Relaxed structures: F-43m NbFeSb(110) on P-3m1 La2O2Se(01-11)

4 cells of NbFeSb(110) on 3 of La2O2Se(01-11), with [1-11] along [10-1-1]; the film is strained by +3.4% and −4.6% in the plane and +1.5% along its normal. The learned potential PET-MAD placed the film on the substrate, for up to three pairs of terminations. DFT then relaxed up to 6 Å on each side of the interface, with the rest of the substrate held and the rest of the film rigid, and the same atoms of each slab alone.

The interface (44 Fe, 36 La, 44 Nb, 36 O, 44 Sb and 18 Se atoms), relaxed in r2SCAN+rVV10:
222
Lattice="6.111 7.9754 0 -6.111 7.9754 0 0 0 53.76" pbc="T T F"
O -0.003 3.3 6.521
O -2.04 11.276 6.521
O 2.034 11.276 6.521
Se -2.039 7.755 7.006
Se 2.035 7.755 7.006
La -4.08 10.214 7.046
La -0.006 10.214 7.046
La 4.068 10.214 7.046
Se -0.002 15.73 7.006
La -4.076 5.404 7.431
La -0.002 5.404 7.431
La 4.072 5.404 7.431
O -2.038 4.385 8.199
O 2.036 4.385 8.199
O 0 12.36 8.199
O -4.076 9.692 9.389
O -0.002 9.692 9.389
O 4.072 9.692 9.389
La -0.004 0.635 10.142
La -2.041 8.611 10.142
La 2.033 8.611 10.142
Se -4.076 6.25 10.337
Se -0.002 6.25 10.337
Se 4.072 6.25 10.337
La -2.038 3.863 10.504
La 2.036 3.863 10.504
La -0.001 11.839 10.504
O 0 2.789 11.227
O -2.037 10.764 11.227
O 2.037 10.764 11.227
O 0 0.161 12.554
O -2.037 8.137 12.554
O 2.037 8.137 12.554
La -4.074 7.051 13.33
La 0 7.051 13.33
La 4.074 7.051 13.33
Se -2.037 4.683 13.472
Se 2.037 4.683 13.472
Se 0 12.658 13.472
La 0 2.314 13.616
La -2.037 10.289 13.616
La 2.037 10.289 13.616
O -4.074 9.204 14.391
O 0 9.204 14.391
O 4.074 9.204 14.391
O -4.074 6.576 15.718
O 0 6.576 15.718
O 4.074 6.576 15.718
La -2.037 5.49 16.494
La 2.037 5.49 16.494
La 0 13.466 16.494
Se 0 3.122 16.637
Se -2.037 11.097 16.637
Se 2.037 11.097 16.637
La -4.074 8.728 16.78
La 0 8.728 16.78
La 4.074 8.728 16.78
O -2.037 7.643 17.556
O 2.037 7.643 17.556
O 0 15.618 17.556
O -2.07 4.977 18.846
O 2.062 5.022 18.894
O -0.101 12.998 18.868
La -0.021 3.931 19.71
La -2.072 11.919 19.699
La 1.983 11.89 19.662
Se -4.115 9.538 19.814
Se -0.056 9.533 19.805
La -2.077 7.118 19.898
Se 4.048 9.54 19.859
La -0.05 15.158 19.921
La 2.004 7.178 19.959
O -4.228 6.106 20.612
O 0.036 6.105 20.651
O 4.056 6.129 20.836
O 1.745 11.329 21.973
O 0.209 3.414 22.067
O -2.081 11.541 22.18
O -2.107 4.685 22.295
Se -2.163 8.041 22.661
La 3.981 10.443 22.75
La -4.053 5.623 22.948
La -0.067 10.279 22.882
La -4.061 10.353 22.883
La -0.185 5.694 23.022
Se 1.88 7.971 23.043
La 4.01 5.663 23.194
Se -6.069 7.992 23.342
O 0.231 12.376 24.144
O 1.783 4.872 24.208
Sb -1.889 4.007 25.766
Nb -4.915 7.973 25.837
Sb -1.815 8.005 25.799
Nb 1.175 8.027 25.816
Nb 1.095 3.936 25.934
Fe 2.544 5.951 25.912
Sb 4.061 7.992 25.942
Nb 1.121 12.049 25.87
Fe -3.599 9.924 26.032
Fe 2.532 9.988 25.974
Fe -3.526 6.027 26.059
Sb -2.064 11.863 26.052
Fe -0.487 3.989 28.002
Nb -2.002 5.997 27.953
Sb 1.066 5.997 27.993
Nb 4.086 5.985 28.017
Fe 5.579 7.972 27.962
Sb 1.053 9.98 28.01
Nb 4.077 10.03 27.976
Fe -0.506 11.966 27.994
Sb 1.04 13.976 28.044
Sb 1.031 1.961 28.055
Fe -0.477 7.975 28.054
Nb -2.001 9.883 28.06
Sb -1.978 4.005 30.124
Nb 1.042 3.991 30.126
Fe 2.558 5.98 30.125
Nb 1.047 7.979 30.13
Sb 4.127 7.995 30.118
Fe 2.547 9.985 30.137
Sb -1.983 11.95 30.13
Nb 1.04 11.961 30.137
Fe -3.583 5.981 30.15
Sb -1.981 7.94 30.152
Nb -5.081 7.969 30.152
Fe -3.567 9.946 30.153
Sb 1.067 1.993 32.254
Fe -0.508 3.986 32.253
Nb -2.027 5.979 32.253
Sb 1.067 5.981 32.254
Nb 4.083 5.979 32.253
Fe -0.508 7.974 32.253
Fe 5.603 7.974 32.253
Nb -2.027 9.966 32.253
Sb 1.067 9.968 32.254
Nb 4.083 9.966 32.253
Fe -0.508 11.962 32.253
Sb 1.067 13.956 32.254
Sb -1.989 3.987 34.374
Nb 1.028 3.985 34.374
Fe -3.564 5.98 34.374
Fe 2.547 5.98 34.374
Nb -5.083 7.973 34.374
Sb -1.989 7.974 34.374
Nb 1.028 7.973 34.374
Sb 4.122 7.974 34.374
Fe -3.563 9.968 34.374
Fe 2.547 9.968 34.374
Sb -1.989 11.962 34.374
Nb 1.028 11.96 34.374
Sb 1.067 1.993 36.495
Fe -0.508 3.986 36.494
Nb -2.027 5.979 36.494
Sb 1.067 5.981 36.495
Nb 4.083 5.979 36.494
Fe -0.508 7.974 36.494
Fe 5.603 7.974 36.494
Nb -2.027 9.966 36.494
Sb 1.067 9.968 36.495
Nb 4.083 9.966 36.494
Fe -0.508 11.962 36.494
Sb 1.067 13.956 36.495
Sb -1.989 3.987 38.615
Nb 1.028 3.985 38.615
Fe -3.564 5.98 38.615
Fe 2.547 5.98 38.615
Nb -5.083 7.973 38.615
Sb -1.989 7.974 38.615
Nb 1.028 7.973 38.615
Sb 4.122 7.974 38.615
Fe -3.563 9.968 38.615
Fe 2.547 9.968 38.615
Sb -1.989 11.962 38.615
Nb 1.028 11.96 38.615
Sb 1.067 1.993 40.736
Fe -0.508 3.986 40.736
Nb -2.027 5.979 40.735
Sb 1.067 5.981 40.736
Nb 4.083 5.979 40.735
Fe -0.508 7.974 40.736
Fe 5.603 7.974 40.736
Nb -2.027 9.966 40.735
Sb 1.067 9.968 40.736
Nb 4.083 9.966 40.735
Fe -0.508 11.962 40.736
Sb 1.067 13.956 40.736
Nb 1.041 3.987 42.828
Fe -3.55 5.979 42.812
Fe 2.561 5.979 42.812
Nb -5.07 7.975 42.828
Nb 1.041 7.975 42.828
Fe -3.55 9.967 42.812
Fe 2.561 9.967 42.812
Nb 1.041 11.962 42.828
Sb -1.973 3.986 42.888
Sb -1.973 7.974 42.888
Sb 4.138 7.974 42.888
Sb -1.973 11.962 42.888
Sb 1.083 1.994 44.922
Sb 1.083 5.981 44.922
Sb 1.083 9.969 44.922
Sb 1.083 13.957 44.922
Fe -0.452 3.987 44.986
Nb -1.992 5.98 45.044
Nb 4.119 5.98 45.044
Fe -0.452 7.974 44.986
Fe 5.659 7.974 44.986
Nb -1.992 9.968 45.044
Nb 4.119 9.968 45.044
Fe -0.452 11.962 44.986
Fe -3.547 5.978 46.901
Fe 2.564 5.978 46.901
Fe -3.547 9.966 46.901
Fe 2.564 9.966 46.901
Nb 1.136 3.988 47.022
Nb -4.975 7.976 47.022
Nb 1.136 7.976 47.022
Nb 1.136 11.963 47.022
Sb -1.886 3.986 47.273
Sb -1.886 7.974 47.273
Sb 4.225 7.974 47.273
Sb -1.886 11.961 47.273

The strained slab of F-43m NbFeSb(110) alone (44 Fe, 44 Nb and 44 Sb atoms), relaxed in r2SCAN+rVV10:
132
Lattice="6.111 7.9754 0 -6.111 7.9754 0 0 0 35.84" pbc="T T F"
Sb -2.123 4.009 7.161
Sb -2.122 7.996 7.161
Sb 3.989 7.997 7.161
Sb -2.123 11.984 7.161
Nb 0.859 4.009 7.418
Nb -5.252 7.997 7.418
Nb 0.86 7.997 7.418
Nb 0.859 11.984 7.418
Fe -3.787 6.003 7.51
Fe 2.324 6.003 7.51
Fe -3.787 9.99 7.51
Fe 2.324 9.99 7.51
Fe -0.665 4.009 9.396
Nb -2.242 6.003 9.365
Nb 3.869 6.003 9.365
Fe -0.665 7.997 9.396
Fe 5.446 7.997 9.396
Nb -2.242 9.99 9.365
Nb 3.869 9.99 9.365
Fe -0.665 11.984 9.396
Sb 0.849 2.015 9.506
Sb 0.848 6.003 9.506
Sb 0.848 9.991 9.506
Sb 0.848 13.978 9.506
Sb -2.178 4.009 11.529
Sb -2.178 7.996 11.529
Sb 3.933 7.996 11.529
Sb -2.178 11.984 11.529
Nb 0.841 4.009 11.586
Fe -3.769 6.003 11.586
Fe 2.342 6.003 11.586
Nb -5.27 7.997 11.586
Nb 0.841 7.997 11.586
Fe -3.769 9.99 11.586
Fe 2.342 9.99 11.586
Nb 0.841 11.985 11.586
Sb 0.859 2.016 13.68
Fe -0.715 4.009 13.68
Nb -2.235 6.002 13.68
Sb 0.859 6.003 13.68
Nb 3.876 6.002 13.68
Fe -0.715 7.997 13.68
Fe 5.396 7.997 13.68
Nb -2.235 9.989 13.68
Sb 0.859 9.991 13.68
Nb 3.876 9.989 13.68
Fe -0.715 11.985 13.68
Sb 0.859 13.979 13.68
Sb -2.196 4.01 15.801
Nb 0.821 4.008 15.8
Fe -3.771 6.003 15.801
Fe 2.34 6.003 15.801
Nb -5.29 7.996 15.8
Sb -2.196 7.997 15.801
Nb 0.821 7.996 15.8
Sb 3.915 7.997 15.801
Fe -3.771 9.991 15.801
Fe 2.34 9.991 15.801
Sb -2.196 11.985 15.801
Nb 0.821 11.983 15.8
Sb 0.859 2.016 17.922
Fe -0.715 4.009 17.921
Nb -2.235 6.002 17.921
Sb 0.859 6.003 17.922
Nb 3.876 6.002 17.921
Fe -0.715 7.997 17.921
Fe 5.396 7.997 17.921
Nb -2.235 9.989 17.921
Sb 0.859 9.991 17.922
Nb 3.876 9.989 17.921
Fe -0.715 11.985 17.921
Sb 0.859 13.979 17.922
Sb -2.196 4.01 20.042
Nb 0.821 4.008 20.041
Fe -3.771 6.003 20.042
Fe 2.34 6.003 20.042
Nb -5.29 7.996 20.041
Sb -2.196 7.997 20.042
Nb 0.821 7.996 20.041
Sb 3.915 7.997 20.042
Fe -3.771 9.991 20.042
Fe 2.34 9.991 20.042
Sb -2.196 11.985 20.042
Nb 0.821 11.983 20.041
Sb 0.859 2.016 22.163
Fe -0.715 4.009 22.162
Nb -2.235 6.002 22.162
Sb 0.859 6.003 22.163
Nb 3.876 6.002 22.162
Fe -0.715 7.997 22.162
Fe 5.396 7.997 22.162
Nb -2.235 9.989 22.162
Sb 0.859 9.991 22.163
Nb 3.876 9.989 22.162
Fe -0.715 11.985 22.162
Sb 0.859 13.979 22.163
Fe -3.757 6.002 24.238
Fe 2.354 6.002 24.238
Fe -3.757 9.99 24.238
Fe 2.354 9.99 24.238
Sb -2.18 4.009 24.315
Nb 0.834 4.01 24.255
Nb -5.277 7.998 24.255
Sb -2.18 7.997 24.315
Nb 0.834 7.998 24.255
Sb 3.931 7.997 24.315
Sb -2.181 11.985 24.315
Nb 0.834 11.985 24.255
Sb 0.876 2.017 26.349
Sb 0.876 6.005 26.349
Sb 0.876 9.992 26.349
Sb 0.876 13.98 26.349
Fe -0.659 4.01 26.413
Fe -0.659 7.997 26.413
Fe 5.452 7.997 26.413
Fe -0.659 11.985 26.413
Nb -2.199 6.003 26.471
Nb 3.912 6.003 26.471
Nb -2.199 9.991 26.471
Nb 3.912 9.991 26.471
Fe -3.754 6.001 28.328
Fe 2.357 6.001 28.328
Fe -3.754 9.989 28.328
Fe 2.357 9.989 28.328
Nb 0.928 4.011 28.449
Nb -5.183 7.999 28.449
Nb 0.928 7.999 28.449
Nb 0.928 11.986 28.449
Sb -2.093 4.009 28.7
Sb -2.093 7.997 28.7
Sb 4.018 7.997 28.7
Sb -2.093 11.984 28.7
